Relaxed structures: I4122 CdAs2(100) on P63/mmc BaAgSb(11-20)

2 cells of CdAs2(100) on 1 of BaAgSb(11-20), with [010] along [1-100]; the film is strained by +4.9% and −2.1% in the plane and −2.0% along its normal. The learned potential PET-MAD placed the film on the substrate, for up to three pairs of terminations. DFT then relaxed up to 6 Å on each side of the interface, with the rest of the substrate held and the rest of the film rigid, and the same atoms of each slab alone.

The interface (20 Ag, 48 As, 20 Ba, 24 Cd and 20 Sb atoms), relaxed in r2SCAN+rVV10:
132
Lattice="8.3902 0 0 0 9.2083 0 0 0 60.48" pbc="T T F"
Sb 6.798 2.305 6.982
Sb 1.597 6.904 6.98
Ba 4.194 4.605 7.16
Ba 4.199 9.206 7.155
Ag 1.056 2.3 7.419
Ag 7.335 6.891 7.415
Sb 2.853 2.299 9.498
Ag 5.689 2.302 9.51
Ba 0 4.602 9.521
Ag 2.705 6.908 9.513
Sb 5.541 6.906 9.498
Ba 8.387 9.206 9.513
Ba 4.195 0 11.945
Ag 1.398 2.302 11.945
Sb 6.992 2.302 11.945
Ba 4.195 4.604 11.945
Sb 1.398 6.906 11.945
Ag 6.992 6.906 11.945
Ba 0 0 14.367
Sb 2.797 2.302 14.367
Ag 5.593 2.302 14.367
Ba 0 4.604 14.367
Ag 2.797 6.906 14.367
Sb 5.593 6.906 14.367
Ba 4.195 0 16.789
Ag 1.398 2.302 16.789
Sb 6.992 2.302 16.789
Ba 4.195 4.604 16.789
Sb 1.398 6.906 16.789
Ag 6.992 6.906 16.789
Ba 0 0 19.211
Sb 2.797 2.302 19.211
Ag 5.593 2.302 19.211
Ba 0 4.604 19.211
Ag 2.797 6.906 19.211
Sb 5.593 6.906 19.211
Ba 4.195 0 21.633
Ag 1.398 2.302 21.633
Sb 6.992 2.302 21.633
Ba 4.195 4.604 21.633
Sb 1.398 6.906 21.633
Ag 6.992 6.906 21.633
Ba 0 0 24.055
Sb 2.797 2.302 24.055
Ag 5.593 2.302 24.055
Ba 0 4.604 24.055
Ag 2.797 6.906 24.055
Sb 5.593 6.906 24.055
Ba 4.147 0.026 26.443
Sb 7.059 2.268 26.405
Ba 4.173 4.613 26.418
Ag 1.449 2.355 26.514
Sb 1.406 6.878 26.511
Ag 7.04 6.878 26.457
Ag 5.454 2.31 28.545
Sb 5.506 6.895 28.741
Ag 2.725 7.083 28.935
Sb 2.729 2.322 29.014
Ba 0.011 4.54 29.025
Ba 8.338 0.031 29.068
Cd 4.414 4.303 30.289
Cd 3.203 8.899 30.845
As 6.547 2.316 30.894
As 6.902 6.569 31.016
As 4.915 1.263 32.332
As 8.072 3.544 32.313
As 8.052 8.302 32.284
As 5.036 5.851 32.36
As 6.444 0.087 33.836
As 6.525 4.638 33.898
Cd 0.199 1.779 34.213
Cd 0.218 6.433 34.158
Cd 4.365 3.02 34.259
Cd 4.406 7.631 34.316
As 2.273 0.087 34.668
As 2.271 4.704 34.665
As 3.765 1.257 36.211
As 0.777 3.524 36.208
As 3.765 5.861 36.211
As 0.777 8.128 36.208
As 2.269 2.391 37.76
As 2.269 6.995 37.76
Cd 4.376 4.09 38.149
Cd 4.376 8.694 38.149
Cd 0.169 0.688 38.15
Cd 0.169 5.292 38.15
As 6.467 2.389 38.586
As 6.467 6.993 38.586
As 4.972 1.222 40.124
As 7.96 3.559 40.128
As 4.972 5.826 40.124
As 7.96 8.163 40.128
As 6.465 0.089 41.677
As 6.465 4.693 41.677
Cd 0.181 1.787 42.066
Cd 4.364 2.99 42.067
Cd 0.181 6.392 42.066
Cd 4.364 7.594 42.067
As 2.272 0.087 42.502
As 2.272 4.691 42.502
As 3.765 1.257 44.045
As 0.777 3.524 44.041
As 3.765 5.861 44.045
As 0.777 8.128 44.041
As 2.269 2.391 45.594
As 2.269 6.995 45.594
Cd 0.169 0.688 45.984
Cd 4.376 4.09 45.983
Cd 0.169 5.292 45.984
Cd 4.376 8.694 45.983
As 6.467 2.389 46.419
As 6.467 6.993 46.419
As 4.972 1.222 47.958
As 7.96 3.559 47.962
As 4.972 5.826 47.958
As 7.96 8.163 47.962
As 6.464 0.082 49.501
As 6.464 4.686 49.501
Cd 0.259 1.708 49.763
Cd 0.259 6.312 49.763
Cd 4.406 2.942 50.014
Cd 4.406 7.546 50.014
As 2.353 0.143 50.376
As 2.353 4.747 50.376
As 0.811 3.467 51.802
As 0.811 8.071 51.802
As 3.851 1.235 51.983
As 3.851 5.84 51.983
As 2.474 2.634 53.418
As 2.474 7.238 53.418
Cd 0.685 0.789 53.518
Cd 0.685 5.394 53.518

The strained slab of I4122 CdAs2(100) alone (48 As and 24 Cd atoms), relaxed in r2SCAN+rVV10:
72
Lattice="8.3902 0 0 0 9.2083 0 0 0 38.4" pbc="T T F"
Cd 6.503 4.666 7.53
As 6.645 2.092 7.944
As 6.365 7.24 7.943
Cd 2.317 0.055 9.315
As 4.92 1.293 9.507
As 8.076 3.385 9.506
As 4.932 5.951 9.505
As 8.093 8.037 9.505
As 6.506 0.06 10.99
As 6.502 4.666 10.978
Cd 4.434 3.021 11.505
Cd 0.184 6.308 11.503
Cd 0.089 1.788 11.588
Cd 4.53 7.544 11.592
As 2.309 0.063 12.05
As 2.31 4.666 11.981
As 3.803 1.229 13.528
As 0.815 3.496 13.524
As 3.803 5.834 13.528
As 0.815 8.1 13.524
As 2.307 2.363 15.077
As 2.307 6.967 15.077
Cd 0.207 0.661 15.467
Cd 4.414 4.062 15.466
Cd 0.207 5.265 15.467
Cd 4.414 8.666 15.466
As 6.505 2.362 15.902
As 6.505 6.966 15.902
As 5.01 1.194 17.441
As 7.998 3.531 17.445
As 5.01 5.798 17.441
As 7.998 8.136 17.445
As 6.502 0.061 18.994
As 6.502 4.665 18.994
Cd 0.219 1.76 19.383
Cd 4.402 2.963 19.384
Cd 0.219 6.364 19.383
Cd 4.402 7.567 19.384
As 2.31 0.06 19.819
As 2.31 4.664 19.819
As 3.803 1.229 21.361
As 0.815 3.496 21.358
As 3.803 5.834 21.361
As 0.815 8.1 21.358
As 2.307 2.363 22.911
As 2.307 6.967 22.911
Cd 0.207 0.661 23.3
Cd 4.414 4.062 23.299
Cd 0.207 5.265 23.3
Cd 4.414 8.666 23.299
As 6.505 2.362 23.736
As 6.505 6.966 23.736
As 5.01 1.194 25.275
As 7.998 3.531 25.278
As 5.01 5.798 25.275
As 7.998 8.136 25.278
As 6.501 0.054 26.817
As 6.501 4.659 26.817
Cd 0.297 1.68 27.079
Cd 0.297 6.284 27.079
Cd 4.444 2.914 27.331
Cd 4.444 7.518 27.331
As 2.391 0.115 27.693
As 2.391 4.719 27.693
As 0.848 3.439 29.118
As 0.848 8.043 29.118
As 3.889 1.208 29.3
As 3.889 5.812 29.3
As 2.512 2.606 30.735
As 2.512 7.21 30.735
Cd 0.723 0.762 30.835
Cd 0.723 5.366 30.835
